Relaxed structures: P-62m Pd2Si(11-21) on F-43m CdSe(110)

2 cells of Pd2Si(11-21) on 4 of CdSe(110), with [1-213] along [1-1-2]; the film is strained by +1.9% and −2.7% in the plane and +0.5% along its normal. The learned potential PET-MAD placed the film on the substrate, for up to three pairs of terminations. DFT then relaxed up to 6 Å on each side of the interface, with the rest of the substrate held and the rest of the film rigid, and the same atoms of each slab alone.

The interface (44 Cd, 60 Pd, 44 Se and 30 Si atoms), relaxed in r2SCAN+rVV10:
178
Lattice="4.3211 6.1109 0 -12.9632 6.1109 0 0 0 48" pbc="T T F"
Se -2.155 1.693 6.886
Se -10.797 7.804 6.886
Se -6.476 7.804 6.886
Se -2.155 7.804 6.886
Cd 0.005 0.479 7.618
Cd -8.637 6.59 7.618
Cd -4.316 6.59 7.618
Cd 0.005 6.59 7.618
Cd -6.477 3.071 9.111
Cd -2.156 3.071 9.111
Cd 2.165 3.071 9.111
Cd -6.477 9.182 9.111
Se -8.639 4.598 9.28
Se -4.318 4.598 9.28
Se 0.003 4.598 9.28
Se -8.639 10.708 9.28
Se -2.156 1.574 11.348
Se -10.798 7.685 11.348
Se -6.477 7.685 11.348
Se -2.156 7.685 11.348
Cd 0.005 0.041 11.437
Cd -8.637 6.152 11.437
Cd -4.316 6.152 11.437
Cd 0.005 6.152 11.437
Cd -6.482 3.055 13.543
Cd -2.16 3.055 13.543
Cd 2.16 3.055 13.543
Se -8.642 4.583 13.543
Se -4.321 4.583 13.543
Se 0 4.583 13.543
Cd -6.482 9.166 13.543
Se -8.642 10.694 13.543
Cd 0 0 15.703
Se -2.16 1.528 15.703
Cd -8.642 6.111 15.703
Cd -4.321 6.111 15.703
Cd 0 6.111 15.703
Se -10.803 7.639 15.703
Se -6.482 7.639 15.703
Se -2.16 7.639 15.703
Cd -6.482 3.055 17.864
Cd -2.16 3.055 17.864
Cd 2.16 3.055 17.864
Se -8.642 4.583 17.864
Se -4.321 4.583 17.864
Se 0 4.583 17.864
Cd -6.482 9.166 17.864
Se -8.642 10.694 17.864
Cd 0 0 20.024
Se -2.16 1.528 20.024
Cd -8.642 6.111 20.024
Cd -4.321 6.111 20.024
Cd 0 6.111 20.024
Se -10.803 7.639 20.024
Se -6.482 7.639 20.024
Se -2.16 7.639 20.024
Cd -6.482 3.055 22.185
Cd -2.16 3.055 22.185
Cd 2.16 3.055 22.185
Se -8.642 4.583 22.185
Se -4.321 4.583 22.185
Se 0 4.583 22.185
Cd -6.482 9.166 22.185
Se -8.642 10.694 22.185
Cd 4.289 6.121 24.336
Cd -4.294 6.165 24.311
Cd 0.047 6.174 24.287
Se -10.793 7.562 24.255
Se -6.51 7.613 24.347
Se -2.119 7.661 24.317
Se -2.141 1.603 24.402
Cd -8.642 6.049 24.396
Cd 2.156 3.053 26.342
Cd -6.323 3.113 26.445
Se 0.068 4.596 26.396
Cd -2.172 3.199 26.535
Se -8.613 4.414 26.499
Cd -6.496 9.103 26.533
Se -8.664 10.653 26.459
Se -4.283 4.784 26.568
Se -10.701 7.268 28.137
Se -1.731 7.646 28.483
Cd 4.157 6.096 28.554
Cd 0.32 5.88 28.655
Se -6.948 7.489 28.653
Se -2.135 1.8 28.794
Cd -3.818 6.13 28.821
Cd -8.823 5.256 28.986
Si -11.041 7.726 30.414
Si -7.4 8.871 30.499
Pd 1.111 3.95 30.664
Si -4.717 4.512 30.832
Pd -5.535 7.051 30.801
Pd -1.234 8.37 30.909
Pd -7.648 11.393 30.897
Pd -0.429 1.572 31.013
Pd -2.65 3.293 31.021
Si -0.92 5.018 31.04
Pd -7.042 4.635 31.168
Pd 0.94 6.652 31.248
Pd -5.386 9.831 31.151
Pd -9.241 6.433 31.384
Si 2.974 5.459 31.566
Pd -3.01 6.021 31.64
Si -3.547 8.459 31.602
Pd -9.449 9.187 31.562
Si -4.035 2.134 32.906
Si -0.397 3.123 32.854
Si -6.951 6.304 32.852
Si -10.502 5.117 32.997
Pd -11.486 7.616 33.15
Pd -7.201 8.778 33.1
Pd -5.103 4.673 33.277
Pd -0.698 5.855 33.298
Pd 1.645 4.38 33.451
Pd -4.84 7.451 33.468
Pd -1.781 1.023 33.555
Pd -8.382 4.046 33.633
Pd -2.046 8.244 33.558
Pd -8.506 11.234 33.579
Pd -2.495 3.701 33.902
Si -3.039 6.046 34.128
Pd -8.962 6.732 34.074
Si -9.511 9.06 34.067
Si 0.19 0.694 35.299
Si 0.941 5.768 35.311
Si -5.57 8.847 35.292
Pd -0.138 3.252 35.399
Si -6.289 3.728 35.354
Pd -6.584 6.314 35.448
Pd -4.306 2.086 35.466
Pd -10.832 5.145 35.548
Pd -4.256 4.92 35.908
Pd -1.395 5.729 35.92
Pd -10.738 7.975 35.908
Pd -7.877 8.785 35.92
Pd 3.061 4.605 35.967
Pd -3.421 7.66 35.967
Pd -1.849 1.167 36.431
Pd -8.33 4.222 36.431
Si -2.389 3.54 36.471
Si -8.87 6.595 36.471
Si 1.521 3.373 37.621
Si -4.96 6.428 37.621
Si -1.34 7.439 37.61
Si -7.822 10.495 37.61
Pd 0.526 0.857 37.886
Pd -5.956 3.913 37.886
Pd 0.547 5.781 37.947
Pd -5.934 8.837 37.947
Pd -0.771 3.32 38.244
Pd -7.253 6.375 38.244
Pd -3.636 2.493 38.261
Pd -2.859 5.211 38.349
Pd -10.118 5.548 38.261
Pd -9.34 8.267 38.349
Pd 3.099 4.877 38.697
Pd -3.382 7.932 38.697
Si -1.762 1.108 38.915
Si -8.244 4.163 38.915
Pd 1.311 3.168 40.115
Pd -5.17 6.223 40.115
Pd -0.999 7.366 40.103
Pd -7.48 10.422 40.103
Si -4.287 3.799 40.194
Si -0.638 4.793 40.179
Si -10.769 6.854 40.194
Si -7.12 7.848 40.179
Pd -2.099 2.751 40.621
Pd -8.58 5.806 40.621
Pd -0.128 0.67 40.667
Pd -6.61 3.726 40.667
Pd 1.384 6.007 40.684
Pd -5.097 9.063 40.684
Si 3.237 4.593 41.105
Pd -2.717 5.385 41.14
Si -3.244 7.649 41.105
Pd -9.198 8.441 41.14

The strained slab of P-62m Pd2Si(11-21) alone (60 Pd and 30 Si atoms), relaxed in r2SCAN+rVV10:
90
Lattice="4.3211 6.1109 0 -12.9632 6.1109 0 0 0 24" pbc="T T F"
Si -4.62 4.171 6.846
Si -0.912 5.304 6.827
Si -11.102 7.228 6.845
Pd -1.244 8 6.842
Si -7.393 8.36 6.827
Pd -7.725 11.056 6.842
Pd 0.844 3.701 6.874
Pd -5.639 6.756 6.874
Pd -2.361 3.246 7.12
Pd -8.843 6.302 7.121
Pd 1.065 6.58 7.156
Pd -5.416 9.635 7.155
Pd -0.461 1.225 7.271
Pd -6.943 4.28 7.272
Si 2.877 5.163 7.382
Si -3.605 8.218 7.382
Pd -3.059 5.89 7.623
Pd -9.54 8.946 7.623
Si -4.023 2.212 8.747
Si -10.505 5.268 8.746
Si -0.457 3.103 8.824
Si -6.938 6.158 8.824
Pd -0.679 5.93 9.235
Pd -7.16 8.986 9.235
Pd -5.026 4.638 9.28
Pd -11.507 7.694 9.28
Pd 1.626 4.397 9.457
Pd -4.856 7.452 9.457
Pd -2.084 8.309 9.493
Pd -8.565 11.365 9.493
Pd -2.035 1.023 9.637
Pd -8.518 4.078 9.637
Pd -2.459 3.753 9.937
Pd -8.941 6.809 9.937
Si -3.006 6.092 10.094
Si -9.487 9.147 10.094
Si 0.209 0.678 11.321
Si -6.272 3.733 11.321
Si 0.934 5.777 11.307
Si -5.547 8.833 11.307
Pd -4.309 2.092 11.42
Pd -0.129 3.232 11.379
Pd -10.791 5.147 11.42
Pd -6.61 6.287 11.379
Pd -4.238 4.931 11.892
Pd -1.377 5.741 11.904
Pd -10.719 7.987 11.892
Pd -7.859 8.796 11.904
Pd 3.079 4.616 11.951
Pd -3.403 7.672 11.951
Pd -1.83 1.178 12.415
Pd -8.312 4.234 12.415
Si -2.37 3.551 12.454
Si -8.852 6.607 12.454
Si 1.54 3.384 13.605
Si -4.942 6.44 13.605
Si -1.322 7.451 13.594
Si -7.803 10.507 13.594
Pd 0.544 0.869 13.87
Pd -5.937 3.924 13.87
Pd 0.566 5.793 13.93
Pd -5.916 8.848 13.93
Pd -3.618 2.504 14.245
Pd -0.753 3.331 14.228
Pd -10.099 5.56 14.245
Pd -7.234 6.387 14.228
Pd -2.84 5.223 14.333
Pd -9.322 8.278 14.333
Pd 3.118 4.888 14.681
Pd -3.364 7.943 14.681
Si -1.744 1.119 14.899
Si -8.226 4.175 14.899
Pd 1.33 3.179 16.098
Pd -5.152 6.235 16.098
Pd -0.981 7.378 16.086
Pd -7.462 10.433 16.086
Si -4.269 3.811 16.177
Si -0.62 4.804 16.163
Si -10.75 6.866 16.177
Si -7.102 7.86 16.163
Pd -2.08 2.763 16.605
Pd -8.562 5.818 16.605
Pd -0.11 0.682 16.651
Pd -6.591 3.737 16.651
Pd 1.403 6.019 16.668
Pd -5.079 9.074 16.668
Si 3.256 4.605 17.089
Pd -2.699 5.396 17.124
Si -3.226 7.66 17.089
Pd -9.18 8.452 17.124
